Relaxed crystal structures

Zr3Ge (Cmcm), relaxed in r2SCAN:
{"group": "Cmcm", "cell": {"a": 3.664, "b": 10.77, "c": 8.641}, "sites": [["Zr", "4c", 0, 0.4358, 0.25], ["Zr", "8f", 0, 0.1365, 0.0412], ["Ge", "4c", 0, 0.7325, 0.25]]}

Ti3Ge (Cmcm), relaxed in r2SCAN:
{"group": "Cmcm", "cell": {"a": 6.068, "b": 9.264, "c": 4.558}, "sites": [["Ti", "4c", 0, 0.8677, 0.25], ["Ti", "8g", 0.2757, 0.0974, 0.25], ["Ge", "4c", 0, 0.3289, 0.25]]}

Y3Ge (Cmcm), relaxed in r2SCAN:
{"group": "Cmcm", "cell": {"a": 4.082, "b": 12.208, "c": 9.185}, "sites": [["Y", "4c", 0, 0.4281, 0.25], ["Y", "8f", 0, 0.1416, 0.0596], ["Ge", "4c", 0, 0.7484, 0.25]]}

Pd3Ge (I-4), relaxed in r2SCAN:
{"group": "I-4", "cell": {"a": 9.96, "c": 4.857}, "sites": [["Pd", "8g", 0.078, 0.1099, 0.24], ["Pd", "8g", 0.3635, 0.0289, 0.9774], ["Pd", "8g", 0.1764, 0.2215, 0.7528], ["Ge", "8g", 0.2856, 0.041, 0.4813]]}

Pd3Ge (Cmcm), relaxed in r2SCAN:
{"group": "Cmcm", "cell": {"a": 3.729, "b": 8.726, "c": 7.51}, "sites": [["Pd", "4c", 0, 0.4429, 0.25], ["Pd", "8f", 0, 0.1421, 0.0615], ["Ge", "4c", 0, 0.7444, 0.25]]}
